Relaxed structures from a DFT study of B2H6 adsorbed on β-Si3N4(0001) with 6.0 OH and 6.0 NH per nm²

They can include metastable forms and reference structures, such as a clean host or a free molecule. Learned potentials proposed many of the starting structures, and made any amorphous part.

A slab (B2H42N60O9Si45), relaxed in r2SCAN+rVV10 with the first 60 atoms held:
158
Lattice="13.1581 0 0 -6.5791 11.3953 0 0 0 29" pbc="T T F"
H 10.907 0.976 5
H 6.859 1.361 5
H 1.971 1.461 5
H 4.328 4.775 5
H 0.28 5.159 5
H 8.55 5.26 5
H -2.251 8.573 5
H 6.859 8.957 5
H 1.971 9.058 5
H 4.546 1.866 5.36
H -0.657 2.727 5.36
H 9.268 3.005 5.359
H -2.033 5.664 5.36
H 5.922 6.525 5.36
H 2.689 6.803 5.359
H 4.546 9.463 5.36
H -0.657 10.323 5.36
H -3.89 10.602 5.359
N 8.772 0 6.197
Si 10.487 0.212 6.197
Si 7.731 1.379 6.197
Si 1.52 2.207 6.197
N -0.203 2.392 6.197
N 4.609 2.426 6.197
N 8.752 2.779 6.197
N 2.193 3.798 6.197
Si 3.908 4.011 6.197
Si 1.152 5.177 6.197
Si 8.099 6.006 6.197
N -1.97 6.225 6.197
N 6.376 6.191 6.197
N 2.173 6.577 6.197
N -4.386 7.597 6.197
Si -2.672 7.809 6.197
Si 7.731 8.975 6.197
Si 1.52 9.804 6.197
N -0.203 9.989 6.197
N 4.609 10.023 6.197
N -4.406 10.375 6.197
N 4.386 0 7.649
N 10.985 1.02 7.649
N 1.97 1.372 7.649
N 6.782 1.406 7.649
Si 5.059 1.591 7.649
Si -1.152 2.42 7.649
Si 9.251 3.586 7.649
N -2.193 3.799 7.649
N 4.406 4.818 7.649
N 0.203 5.205 7.649
N 8.549 5.171 7.649
Si -1.52 5.389 7.649
Si 5.427 6.218 7.649
Si 2.672 7.384 7.649
N 4.386 7.597 7.649
N -2.173 8.617 7.649
N 1.97 8.969 7.649
N 6.782 9.003 7.649
Si 5.059 9.188 7.649
Si -1.152 10.017 7.649
Si -3.908 11.183 7.649
N 8.772 -0.001 9.118
Si 10.492 0.197 9.097
Si 7.74 1.39 9.098
Si 1.504 2.209 9.098
N -0.221 2.398 9.098
N 4.615 2.408 9.102
N 8.764 2.791 9.099
N 2.193 3.798 9.12
Si 3.914 3.996 9.099
Si 1.161 5.189 9.098
Si 8.083 6.009 9.098
N -1.965 6.208 9.099
N 6.357 6.195 9.101
N 2.187 6.589 9.1
N -4.386 7.598 9.119
Si -2.666 7.796 9.098
Si 7.74 8.989 9.099
Si 1.504 9.806 9.098
N -0.221 9.994 9.101
N 4.614 10.005 9.101
N -4.392 10.389 9.101
N 10.997 0.994 10.547
N 0.22 5.228 10.549
N 8.52 5.175 10.548
N 1.942 8.972 10.549
N 1.939 1.376 10.552
N 6.802 1.427 10.551
Si 5.081 1.589 10.567
Si -1.169 2.408 10.558
Si 9.243 3.607 10.56
N 4.413 4.792 10.551
Si -1.501 5.386 10.561
Si 5.413 6.202 10.565
Si 2.665 7.402 10.564
N -2.163 8.592 10.55
N 6.801 9.026 10.551
Si 5.08 9.183 10.564
Si -1.165 10.002 10.566
Si -3.913 11.202 10.566
N 4.387 0.002 10.663
N -2.196 3.801 10.655
N 4.386 7.596 10.664
Si 10.474 0.222 12.014
Si 7.739 1.359 12.014
Si 1.525 2.22 12.014
N -0.175 2.431 11.962
N 4.572 2.448 11.97
N 8.761 2.736 11.967
Si 3.889 4.018 12.018
Si 1.15 5.158 12.017
Si 8.115 6.016 12.016
N -2.013 6.24 11.967
N 6.412 6.215 11.97
N 2.178 6.532 11.97
Si -2.687 7.816 12.017
Si 7.733 8.956 12.019
Si 1.537 9.815 12.015
N -0.166 10.017 11.97
N 4.572 10.041 11.97
N -4.399 10.333 11.974
N 2.19 3.797 12.148
N -4.386 7.596 12.141
N 2.199 11.394 12.135
H 9.53 2.646 12.631
H -0.482 3.141 12.626
H -2.476 5.619 12.631
H 2.947 6.44 12.633
H 6.104 6.923 12.637
H 4.108 9.422 12.634
H -3.632 10.249 12.643
H -0.479 10.72 12.641
H 4.158 1.821 12.659
H 1.844 0.424 13.216
O 10.927 1.091 13.319
O 6.793 1.307 13.339
O 2.003 1.378 13.326
H 11.844 1.402 13.251
H 6.08 1.96 13.347
H 8.449 4.239 13.252
O 4.334 4.893 13.322
O 0.17 5.12 13.321
H 5.256 5.189 13.27
O 8.641 5.187 13.32
H -0.555 5.761 13.252
H 1.869 8.04 13.256
O -2.233 8.673 13.327
O 6.754 8.915 13.323
H -1.321 8.995 13.264
O 2.063 8.989 13.321
H 6.029 9.556 13.257
H 4.415 0.118 14.102
B 4.127 0.325 15.241
H 3.508 1.478 15.324
H 5.187 2.636 15.297
H 5.216 0.678 15.887
H -3.051 10.91 15.871
B 4.6 1.839 15.958
H 4.329 2.061 17.092

A slab (B2H42N60O9Si45), relaxed in r2SCAN+rVV10 with the first 60 atoms held:
158
Lattice="13.1581 0 0 -6.5791 11.3953 0 0 0 29" pbc="T T F"
H 10.907 0.976 5
H 6.859 1.361 5
H 1.971 1.461 5
H 4.328 4.775 5
H 0.28 5.159 5
H 8.55 5.26 5
H -2.251 8.573 5
H 6.859 8.957 5
H 1.971 9.058 5
H 4.546 1.866 5.36
H -0.657 2.727 5.36
H 9.268 3.005 5.359
H -2.033 5.664 5.36
H 5.922 6.525 5.36
H 2.689 6.803 5.359
H 4.546 9.463 5.36
H -0.657 10.323 5.36
H -3.89 10.602 5.359
N 8.772 0 6.197
Si 10.487 0.212 6.197
Si 7.731 1.379 6.197
Si 1.52 2.207 6.197
N -0.203 2.392 6.197
N 4.609 2.426 6.197
N 8.752 2.779 6.197
N 2.193 3.798 6.197
Si 3.908 4.011 6.197
Si 1.152 5.177 6.197
Si 8.099 6.006 6.197
N -1.97 6.225 6.197
N 6.376 6.191 6.197
N 2.173 6.577 6.197
N -4.386 7.597 6.197
Si -2.672 7.809 6.197
Si 7.731 8.975 6.197
Si 1.52 9.804 6.197
N -0.203 9.989 6.197
N 4.609 10.023 6.197
N -4.406 10.375 6.197
N 4.386 0 7.649
N 10.985 1.02 7.649
N 1.97 1.372 7.649
N 6.782 1.406 7.649
Si 5.059 1.591 7.649
Si -1.152 2.42 7.649
Si 9.251 3.586 7.649
N -2.193 3.799 7.649
N 4.406 4.818 7.649
N 0.203 5.205 7.649
N 8.549 5.171 7.649
Si -1.52 5.389 7.649
Si 5.427 6.218 7.649
Si 2.672 7.384 7.649
N 4.386 7.597 7.649
N -2.173 8.617 7.649
N 1.97 8.969 7.649
N 6.782 9.003 7.649
Si 5.059 9.188 7.649
Si -1.152 10.017 7.649
Si -3.908 11.183 7.649
N 8.771 0 9.121
Si 10.492 0.198 9.098
Si 7.74 1.391 9.098
Si 1.505 2.209 9.099
N -0.22 2.396 9.099
N 4.614 2.407 9.102
N 8.766 2.79 9.098
N 2.193 3.798 9.119
Si 3.914 3.996 9.099
Si 1.162 5.189 9.098
Si 8.083 6.008 9.097
N -1.965 6.208 9.099
N 6.357 6.195 9.101
N 2.187 6.591 9.101
N -4.387 7.597 9.117
Si -2.667 7.796 9.098
Si 7.74 8.988 9.098
Si 1.504 9.806 9.099
N -0.222 9.993 9.101
N 4.613 10.005 9.1
N -4.393 10.388 9.101
N 10.996 0.994 10.549
N 0.222 5.228 10.549
N 8.521 5.173 10.546
N 6.798 9.026 10.549
N 1.943 1.376 10.55
N 6.8 1.431 10.551
Si 5.078 1.586 10.566
Si -1.164 2.405 10.562
Si 9.249 3.607 10.558
N 4.416 4.79 10.551
Si -1.498 5.386 10.561
Si 5.412 6.202 10.565
Si 2.664 7.404 10.566
N -2.166 8.59 10.551
N 1.943 8.976 10.551
Si 5.078 9.184 10.564
Si -1.165 9.999 10.566
Si -3.914 11.201 10.565
N -2.19 3.8 10.656
N 4.385 7.596 10.664
N -2.193 11.394 10.663
Si 10.471 0.223 12.017
Si 7.74 1.367 12.013
Si 1.534 2.217 12.018
N -0.169 2.421 11.968
N 4.569 2.442 11.975
N 8.772 2.735 11.961
Si 3.89 4.018 12.019
Si 1.153 5.158 12.016
Si 8.113 6.012 12.014
N -2.011 6.239 11.967
N 6.41 6.213 11.97
N 2.176 6.534 11.971
Si -2.693 7.812 12.014
Si 7.731 8.954 12.015
Si 1.535 9.817 12.018
N -0.167 10.011 11.969
N 4.568 10.042 11.97
N -4.401 10.329 11.97
N 8.772 0.003 12.148
N 2.193 3.798 12.142
N 8.768 7.592 12.134
H 4.115 1.82 12.646
H 9.54 2.646 12.626
H -0.474 3.132 12.632
H -2.472 5.618 12.632
H 2.943 6.447 12.638
H 6.106 6.924 12.635
H 4.105 9.421 12.634
H -3.635 10.246 12.64
H -0.504 10.684 12.656
H 6.029 1.992 13.224
H 1.873 0.443 13.261
O 10.928 1.091 13.322
O 2.05 1.394 13.326
O 6.773 1.375 13.327
H 11.846 1.399 13.253
H 8.45 4.236 13.252
O 4.343 4.888 13.323
O 0.172 5.115 13.32
H 5.261 5.193 13.258
O 8.64 5.185 13.318
H -0.553 5.757 13.253
H 1.861 8.05 13.275
O -2.268 8.66 13.338
O 6.753 8.912 13.321
O 2.066 8.996 13.325
H 6.029 9.555 13.256
H -1.346 8.949 13.352
H -2.081 11.266 14.138
B 4.918 0.095 15.232
H -0.362 11.309 15.254
H -0.435 9.273 15.423
H 4.665 1.119 15.779
B -0.675 10.281 16.007
H -1.976 10.479 16.014
H -0.254 10.477 17.1

A slab (B2H42N60O9Si45), relaxed in r2SCAN+rVV10 with the first 60 atoms held:
158
Lattice="13.1581 0 0 -6.5791 11.3953 0 0 0 29" pbc="T T F"
H 10.907 0.976 5
H 6.859 1.361 5
H 1.971 1.461 5
H 4.328 4.775 5
H 0.28 5.159 5
H 8.55 5.26 5
H -2.251 8.573 5
H 6.859 8.957 5
H 1.971 9.058 5
H 4.546 1.866 5.36
H -0.657 2.727 5.36
H 9.268 3.005 5.359
H -2.033 5.664 5.36
H 5.922 6.525 5.36
H 2.689 6.803 5.359
H 4.546 9.463 5.36
H -0.657 10.323 5.36
H -3.89 10.602 5.359
N 8.772 0 6.197
Si 10.487 0.212 6.197
Si 7.731 1.379 6.197
Si 1.52 2.207 6.197
N -0.203 2.392 6.197
N 4.609 2.426 6.197
N 8.752 2.779 6.197
N 2.193 3.798 6.197
Si 3.908 4.011 6.197
Si 1.152 5.177 6.197
Si 8.099 6.006 6.197
N -1.97 6.225 6.197
N 6.376 6.191 6.197
N 2.173 6.577 6.197
N -4.386 7.597 6.197
Si -2.672 7.809 6.197
Si 7.731 8.975 6.197
Si 1.52 9.804 6.197
N -0.203 9.989 6.197
N 4.609 10.023 6.197
N -4.406 10.375 6.197
N 4.386 0 7.649
N 10.985 1.02 7.649
N 1.97 1.372 7.649
N 6.782 1.406 7.649
Si 5.059 1.591 7.649
Si -1.152 2.42 7.649
Si 9.251 3.586 7.649
N -2.193 3.799 7.649
N 4.406 4.818 7.649
N 0.203 5.205 7.649
N 8.549 5.171 7.649
Si -1.52 5.389 7.649
Si 5.427 6.218 7.649
Si 2.672 7.384 7.649
N 4.386 7.597 7.649
N -2.173 8.617 7.649
N 1.97 8.969 7.649
N 6.782 9.003 7.649
Si 5.059 9.188 7.649
Si -1.152 10.017 7.649
Si -3.908 11.183 7.649
N 8.771 0 9.118
Si 10.492 0.199 9.098
Si 7.74 1.391 9.098
Si 1.504 2.209 9.099
N -0.222 2.396 9.102
N 4.613 2.408 9.1
N 8.766 2.791 9.1
N 2.192 3.799 9.12
Si 3.913 3.996 9.098
Si 1.16 5.189 9.098
Si 8.084 6.007 9.098
N -1.966 6.206 9.101
N 6.359 6.195 9.099
N 2.187 6.589 9.098
N -4.386 7.597 9.119
Si -2.665 7.795 9.098
Si 7.741 8.988 9.098
Si 1.504 9.806 9.097
N -0.222 9.994 9.101
N 4.614 10.006 9.099
N -4.393 10.389 9.101
N 6.799 1.428 10.549
N 4.417 4.792 10.549
N 1.941 8.971 10.547
N 6.8 9.026 10.548
N 10.994 0.993 10.552
N 1.943 1.379 10.55
Si 5.079 1.587 10.564
Si -1.164 2.402 10.568
Si 9.244 3.604 10.565
N 0.221 5.229 10.552
N 8.522 5.174 10.55
Si -1.501 5.384 10.566
Si 5.414 6.203 10.561
Si 2.669 7.404 10.559
N -2.163 8.589 10.551
Si 5.081 9.184 10.56
Si -1.166 10.001 10.564
Si -3.915 11.203 10.565
N 4.385 0 10.664
N -2.193 3.797 10.663
N 4.388 7.598 10.656
Si 10.466 0.214 12.014
Si 7.732 1.358 12.015
Si 1.536 2.22 12.018
N -0.166 2.413 11.971
N 4.569 2.445 11.97
N 8.759 2.732 11.97
Si 3.892 4.021 12.017
Si 1.159 5.164 12.015
Si 8.112 6.016 12.017
N -2.012 6.239 11.974
N 6.409 6.22 11.967
N 2.191 6.533 11.963
Si -2.69 7.816 12.018
Si 7.731 8.956 12.016
Si 1.534 9.81 12.015
N -0.169 10.012 11.97
N 4.567 10.036 11.967
N -4.402 10.331 11.97
N 2.194 3.801 12.147
N -4.387 7.597 12.14
N 2.189 11.391 12.137
H 4.104 1.825 12.633
H 9.524 2.654 12.641
H -2.474 5.617 12.639
H 2.96 6.443 12.627
H 6.103 6.931 12.631
H 4.105 9.414 12.63
H -3.635 10.243 12.636
H -0.473 10.725 12.634
H -0.496 3.09 12.659
H -0.56 5.777 13.215
H 1.871 8.033 13.249
H 1.869 0.449 13.268
O 10.9 1.058 13.339
O 6.754 1.316 13.321
O 2.077 1.395 13.319
H 11.821 1.358 13.332
H 6.029 1.958 13.255
H 8.451 4.246 13.269
O 4.349 4.89 13.321
O 0.188 5.165 13.325
H 5.267 5.197 13.253
O 8.627 5.197 13.327
O -2.236 8.686 13.322
O 6.75 8.915 13.319
H -1.318 8.994 13.255
O 2.06 8.982 13.319
H 6.025 9.556 13.251
H -2.159 3.747 14.119
H -0.149 1.941 15.126
B -1.89 3.786 15.28
H -0.592 3.91 15.412
H 11.17 2.574 15.777
B -0.68 2.688 15.885
H -2.432 4.558 16.002
H -0.392 2.702 17.037
